Relaxed structures from a DFT study of N2 adsorbed on Si0.5Ge0.5(100), with OH on each dimer's Si and H on its Ge, on alternate sides of the row

They can include metastable forms and reference structures, such as a clean host or a free molecule. Learned potentials proposed many of the starting structures, and made any amorphous part.

A slab (Ge28H24N2O4Si28), relaxed in r2SCAN+rVV10 with the first 32 atoms held:
86
Lattice="11.0667 0 0 0 11.0667 0 0 0 28" pbc="T T F"
H 3.598 0.842 5.015
H 9.121 0.841 5.006
H 4.704 1.916 5.021
H 10.257 1.954 5.036
H 0.807 3.582 5.037
H 6.372 3.599 5.017
H 1.93 4.685 5.029
H 7.483 4.721 5.046
H 9.133 6.326 5.044
H 3.584 6.371 5
H 4.724 7.489 5.036
H 10.237 7.505 5.044
H 0.831 9.102 5.049
H 6.342 9.119 5.042
H 1.928 10.234 5.017
H 7.467 10.225 5.018
Ge 2.767 0 5.959
Ge 8.3 0 5.959
Si 0 2.767 5.959
Ge 5.533 2.767 5.959
Ge 2.767 5.533 5.959
Si 8.3 5.533 5.959
Si 0 8.3 5.959
Si 5.533 8.3 5.959
Si 1.383 1.383 7.343
Ge 6.917 1.383 7.343
Si 4.15 4.15 7.343
Ge 9.683 4.15 7.343
Si 1.383 6.917 7.343
Si 6.917 6.917 7.343
Ge 4.15 9.683 7.343
Ge 9.683 9.683 7.343
Si 2.723 2.809 8.675
Si 0.048 5.516 8.702
Ge 5.537 5.529 8.721
Ge 2.754 8.275 8.742
Si 8.257 8.305 8.688
Si 5.546 11.052 8.714
Ge 0.001 0.041 8.761
Ge 8.333 2.737 8.787
Ge 4.115 1.389 9.989
Ge 9.664 6.904 9.989
Si 1.365 4.131 10.131
Si 6.936 4.159 10.064
Si 1.398 9.696 10.061
Si 9.719 1.395 10.225
Ge 4.164 6.915 10.217
Ge 6.904 9.671 10.164
Ge 5.531 2.779 11.377
Si 8.288 5.537 11.359
Ge 11.052 8.324 11.377
Si 2.772 11.053 11.361
Si 0.036 2.766 11.571
Ge 2.725 5.494 11.613
Si 5.537 8.306 11.628
Ge 8.34 11.061 11.629
Si 1.45 1.289 12.813
Si 6.984 6.842 12.826
Si 4.084 9.76 12.837
Ge 6.834 1.433 12.934
Ge 9.648 4.237 12.857
Ge 1.291 6.981 12.94
Si 9.764 9.611 12.919
Ge 4.212 4.085 12.961
Si 5.01 0.429 14.114
Ge 3.263 2.161 14.134
Ge 7.777 3.331 14.148
Si 6.055 5.089 14.113
Ge 8.785 7.778 14.115
Ge 2.259 8.886 14.124
Si 0.487 10.603 14.08
Si 10.522 6.055 14.157
H 8.352 8.136 15.548
H 2.827 2.488 15.579
H 8.17 2.989 15.598
O 5.596 5.54 15.644
H 2.659 8.546 15.571
O 5.379 10.941 15.634
O 0.001 11.049 15.604
O 10.813 5.673 15.737
H 0.655 5.477 15.987
H 0.622 0.506 16.116
H 6.196 6.125 16.116
H 5.951 0.431 16.169
N 2.566 5.5 16.961
N 3.353 5.679 17.696

A slab (Ge28H24N2O4Si28), relaxed in r2SCAN+rVV10 with the first 32 atoms held:
86
Lattice="11.0667 0 0 0 11.0667 0 0 0 28" pbc="T T F"
H 3.598 0.842 5.015
H 9.121 0.841 5.006
H 4.704 1.916 5.021
H 10.257 1.954 5.036
H 0.807 3.582 5.037
H 6.372 3.599 5.017
H 1.93 4.685 5.029
H 7.483 4.721 5.046
H 9.133 6.326 5.044
H 3.584 6.371 5
H 4.724 7.489 5.036
H 10.237 7.505 5.044
H 0.831 9.102 5.049
H 6.342 9.119 5.042
H 1.928 10.234 5.017
H 7.467 10.225 5.018
Ge 2.767 0 5.959
Ge 8.3 0 5.959
Si 0 2.767 5.959
Ge 5.533 2.767 5.959
Ge 2.767 5.533 5.959
Si 8.3 5.533 5.959
Si 0 8.3 5.959
Si 5.533 8.3 5.959
Si 1.383 1.383 7.343
Ge 6.917 1.383 7.343
Si 4.15 4.15 7.343
Ge 9.683 4.15 7.343
Si 1.383 6.917 7.343
Si 6.917 6.917 7.343
Ge 4.15 9.683 7.343
Ge 9.683 9.683 7.343
Si 2.723 2.809 8.675
Si 0.05 5.516 8.703
Ge 5.535 5.53 8.721
Ge 2.754 8.274 8.742
Si 8.257 8.305 8.688
Si 5.545 11.053 8.715
Ge 0.003 0.039 8.761
Ge 8.333 2.738 8.785
Ge 4.116 1.392 9.992
Ge 9.667 6.905 9.988
Si 1.37 4.136 10.134
Si 6.933 4.157 10.061
Si 1.398 9.694 10.063
Si 9.72 1.397 10.221
Ge 4.159 6.911 10.219
Ge 6.903 9.671 10.162
Ge 5.528 2.785 11.383
Si 8.286 5.537 11.351
Ge 11.055 8.319 11.382
Si 2.772 11.053 11.36
Si 0.042 2.766 11.566
Ge 2.727 5.494 11.628
Si 5.534 8.304 11.624
Ge 8.338 11.064 11.622
Si 1.454 1.292 12.812
Ge 9.638 4.224 12.844
Si 6.983 6.84 12.817
Si 4.081 9.757 12.835
Ge 6.832 1.429 12.929
Si 9.765 9.621 12.911
Ge 4.217 4.088 12.979
Ge 1.286 6.977 12.956
Si 5.01 0.423 14.111
Ge 3.267 2.157 14.139
Ge 7.778 3.32 14.146
Si 6.073 5.09 14.121
Si 10.499 6.034 14.141
Ge 8.784 7.787 14.096
Ge 2.252 8.893 14.124
Si 0.484 10.613 14.076
H 8.35 8.134 15.535
H 2.831 2.465 15.585
H 8.184 2.98 15.592
H 2.65 8.572 15.576
O 5.383 10.931 15.629
O 0.003 11.056 15.602
O 10.757 5.492 15.687
O 5.678 5.552 15.665
N 2.735 5.519 16.04
H 0.581 0.595 16.073
H 6.227 6.236 16.058
H 5.92 0.442 16.178
H 11.032 6.146 16.335
N 2.732 5.546 17.133

A slab (Ge28H24N2O4Si28), relaxed in r2SCAN+rVV10 with the first 32 atoms held:
86
Lattice="11.0667 0 0 0 11.0667 0 0 0 28" pbc="T T F"
H 3.598 0.842 5.015
H 9.121 0.841 5.006
H 4.704 1.916 5.021
H 10.257 1.954 5.036
H 0.807 3.582 5.037
H 6.372 3.599 5.017
H 1.93 4.685 5.029
H 7.483 4.721 5.046
H 9.133 6.326 5.044
H 3.584 6.371 5
H 4.724 7.489 5.036
H 10.237 7.505 5.044
H 0.831 9.102 5.049
H 6.342 9.119 5.042
H 1.928 10.234 5.017
H 7.467 10.225 5.018
Ge 2.767 0 5.959
Ge 8.3 0 5.959
Si 0 2.767 5.959
Ge 5.533 2.767 5.959
Ge 2.767 5.533 5.959
Si 8.3 5.533 5.959
Si 0 8.3 5.959
Si 5.533 8.3 5.959
Si 1.383 1.383 7.343
Ge 6.917 1.383 7.343
Si 4.15 4.15 7.343
Ge 9.683 4.15 7.343
Si 1.383 6.917 7.343
Si 6.917 6.917 7.343
Ge 4.15 9.683 7.343
Ge 9.683 9.683 7.343
Si 2.723 2.809 8.675
Si 0.047 5.517 8.702
Ge 5.539 5.528 8.721
Ge 2.756 8.274 8.742
Si 8.256 8.306 8.688
Si 5.546 11.052 8.714
Ge 0 0.041 8.76
Ge 8.334 2.737 8.787
Ge 4.116 1.388 9.989
Ge 9.661 6.903 9.988
Si 1.364 4.132 10.13
Si 6.935 4.156 10.066
Si 1.396 9.696 10.058
Si 9.718 1.394 10.225
Ge 4.166 6.912 10.216
Ge 6.903 9.672 10.165
Ge 5.532 2.774 11.382
Si 8.284 5.538 11.361
Ge 11.049 8.325 11.373
Si 2.769 11.052 11.357
Si 0.036 2.764 11.571
Ge 2.729 5.49 11.609
Si 5.538 8.305 11.628
Ge 8.337 11.063 11.632
Si 1.454 1.291 12.812
Si 6.982 6.841 12.833
Si 4.083 9.761 12.83
Ge 6.831 1.428 12.945
Ge 9.635 4.225 12.853
Ge 1.292 6.979 12.926
Si 9.764 9.612 12.917
Ge 4.209 4.077 12.96
Si 5.006 0.421 14.123
Ge 3.264 2.157 14.143
Si 6.041 5.091 14.118
Si 10.535 6.026 14.134
Ge 8.8 7.77 14.112
Ge 2.259 8.883 14.114
Si 0.491 10.603 14.071
Ge 7.767 3.333 14.157
H 8.368 8.13 15.549
H 2.824 2.491 15.582
H 8.177 3.002 15.603
O 5.572 5.54 15.645
H 2.653 8.539 15.562
O 5.364 10.932 15.64
O 0.011 11.046 15.6
O 10.884 5.487 15.663
H 6.142 0.23 16.073
H 0.614 0.549 16.088
H 6.125 6.187 16.092
H 0.37 6.056 16.206
N 8.044 0.424 17.146
N 8.934 0.463 17.777

A slab (Ge28H24N2O4Si28), relaxed in r2SCAN+rVV10 with the first 32 atoms held:
86
Lattice="11.0667 0 0 0 11.0667 0 0 0 28" pbc="T T F"
H 3.598 0.842 5.015
H 9.121 0.841 5.006
H 4.704 1.916 5.021
H 10.257 1.954 5.036
H 0.807 3.582 5.037
H 6.372 3.599 5.017
H 1.93 4.685 5.029
H 7.483 4.721 5.046
H 9.133 6.326 5.044
H 3.584 6.371 5
H 4.724 7.489 5.036
H 10.237 7.505 5.044
H 0.831 9.102 5.049
H 6.342 9.119 5.042
H 1.928 10.234 5.017
H 7.467 10.225 5.018
Ge 2.767 0 5.959
Ge 8.3 0 5.959
Si 0 2.767 5.959
Ge 5.533 2.767 5.959
Ge 2.767 5.533 5.959
Si 8.3 5.533 5.959
Si 0 8.3 5.959
Si 5.533 8.3 5.959
Si 1.383 1.383 7.343
Ge 6.917 1.383 7.343
Si 4.15 4.15 7.343
Ge 9.683 4.15 7.343
Si 1.383 6.917 7.343
Si 6.917 6.917 7.343
Ge 4.15 9.683 7.343
Ge 9.683 9.683 7.343
Si 2.724 2.808 8.674
Si 0.046 5.519 8.703
Ge 5.539 5.527 8.721
Ge 2.754 8.275 8.741
Si 8.257 8.306 8.689
Si 5.549 11.051 8.714
Ge 11.065 0.042 8.761
Ge 8.333 2.737 8.787
Ge 4.12 1.39 9.987
Ge 9.662 6.908 9.993
Si 1.364 4.131 10.127
Si 6.935 4.154 10.067
Si 1.394 9.695 10.058
Si 9.712 1.391 10.227
Ge 4.168 6.917 10.213
Ge 6.911 9.676 10.168
Si 2.773 11.052 11.349
Ge 5.537 2.771 11.385
Si 8.285 5.537 11.36
Ge 11.045 8.334 11.382
Si 0.032 2.764 11.563
Ge 2.729 5.494 11.601
Si 5.545 8.306 11.625
Ge 8.338 11.064 11.65
Si 1.45 1.288 12.795
Si 6.988 6.843 12.831
Si 4.086 9.758 12.825
Ge 4.212 4.091 12.95
Ge 9.634 4.222 12.852
Ge 1.293 6.977 12.921
Si 9.769 9.618 12.944
Ge 6.825 1.427 12.964
Si 4.969 0.436 14.119
Ge 3.245 2.18 14.119
Si 6.042 5.099 14.118
Si 10.541 6.019 14.133
Ge 8.807 7.76 14.117
Ge 2.268 8.873 14.108
Si 0.517 10.604 14.08
Ge 7.763 3.339 14.16
H 2.808 2.496 15.565
H 8.172 3.02 15.61
O 5.567 5.548 15.643
H 8.373 8.089 15.558
H 2.666 8.534 15.556
O 0.12 11.065 15.626
O 10.893 5.479 15.66
O 5.246 10.939 15.656
H 0.722 0.621 16.044
H 6.124 6.187 16.096
N 8.284 11.052 16.057
H 0.358 6.058 16.213
H 5.551 0.513 16.303
N 8.275 0.007 17.149
